Relaxed surfaces of LiGaSn (P63mc)

Miller indices refer to the conventional cell with roughly a = 4.5 Å, c = 7.3 Å. A slab's termination, or an adsorbate's site, needn't be the most stable one. Unless it was free, the lattice is the bulk crystal's, which may come from another functional.

A (11-20) slab (10 Ga, 10 Li and 10 Sn atoms), relaxed in r2SCAN:
30
Lattice="7.2975 0 0 0 7.7094 0 0 0 23.182" pbc="T T F"
Sn 4.203 2.475 6.873
Sn 0.554 5.234 6.873
Li 6.002 0.006 7.123
Li 2.353 7.703 7.123
Ga 6.822 2.827 7.391
Ga 3.173 4.883 7.391
Sn 0.557 1.21 9.311
Ga 3.336 1.417 9.269
Ga 6.985 6.293 9.269
Sn 4.205 6.5 9.311
Li 1.567 3.856 9.387
Li 5.216 3.854 9.387
Li 2.319 0.059 11.591
Sn 4.154 2.516 11.591
Ga 6.94 2.591 11.591
Ga 3.291 5.119 11.591
Sn 0.505 5.193 11.591
Li 5.968 7.65 11.591
Li 1.567 3.856 13.795
Li 5.216 3.854 13.795
Sn 0.557 1.21 13.871
Ga 3.336 1.417 13.913
Ga 6.985 6.293 13.913
Sn 4.205 6.5 13.871
Ga 6.822 2.827 15.791
Ga 3.173 4.883 15.791
Li 6.002 0.006 16.059
Li 2.353 7.703 16.059
Sn 4.203 2.475 16.309
Sn 0.554 5.234 16.309

A (10-10) slab (8 Ga, 8 Li and 8 Sn atoms), relaxed in r2SCAN:
24
Lattice="4.451 0 0 0 7.2975 0 0 0 29.6988" pbc="T T F"
Li 0 2.021 7.662
Sn 2.226 0.469 8.317
Ga 2.226 3.108 8.853
Sn 0 4.339 9.581
Ga 0 7.074 9.686
Li 2.226 5.818 10.945
Li 2.226 1.76 11.179
Ga 0 3.293 12.175
Sn 0 0.487 12.333
Sn 2.226 4.139 13.506
Ga 2.226 6.91 13.614
Li 0 2.178 14.795
Li 0 5.827 14.904
Ga 2.226 3.262 16.085
Sn 2.226 0.49 16.193
Sn 0 4.136 17.365
Ga 0 6.942 17.524
Li 2.226 5.408 18.52
Li 2.226 2.169 18.754
Ga 0 3.425 20.013
Sn 0 0.69 20.118
Ga 2.226 6.757 20.846
Sn 2.226 4.117 21.381
Li 0 5.67 22.037

A (0001) slab (4 Ga, 4 Li and 4 Sn atoms), relaxed in r2SCAN with the first 4 atoms held:
12
Lattice="4.451 0 0 -2.2255 3.8547 0 0 0 27.7917" pbc="T T F"
Sn 2.226 1.285 11.66
Li 0 0 13.354
Ga 2.226 1.285 14.437
Sn 0 2.57 15.309
Ga 2.226 1.285 7.532
Sn 0 2.57 7.88
Li 0 0 9.719
Ga 0 2.57 10.773
Li 0 0 17.077
Ga 0 2.57 18.115
Sn 2.226 1.285 19.104
Li 0 0 20.257

A (10-11) slab (10 Ga, 10 Li and 10 Sn atoms), relaxed in r2SCAN with the first 14 atoms held:
30
Lattice="4.451 0 0 2.2255 8.253 0 0 0 30.7539" pbc="T T F"
Sn 2.226 0.629 12.092
Li 2.226 6.553 12.315
Sn 4.451 4.455 12.66
Ga 2.226 3.084 13.389
Li 4.451 1.526 14.019
Ga 4.451 6.911 13.957
Sn 2.226 7.081 15.5
Li 4.451 4.752 15.723
Sn 2.226 2.655 16.068
Ga 4.451 1.284 16.797
Ga 2.226 5.11 17.365
Li 4.451 7.979 17.427
Sn 4.451 5.281 18.908
Li 2.226 2.952 19.132
Li 4.451 5.218 7.323
Ga 2.226 3.446 7.367
Sn 4.452 2.496 8.718
Li 2.226 0.472 8.87
Sn 2.225 6.358 9.091
Ga 4.451 5.008 10.021
Ga 4.451 0.44 10.552
Li 2.226 3.42 10.603
Sn 4.449 0.909 19.493
Ga 4.451 7.76 20.271
Li 2.233 6.047 20.46
Ga 4.443 3.366 20.867
Sn 2.214 3.494 22.477
Li 4.42 1.368 22.969
Sn 4.406 7.558 22.986
Ga 2.177 6.108 23.132
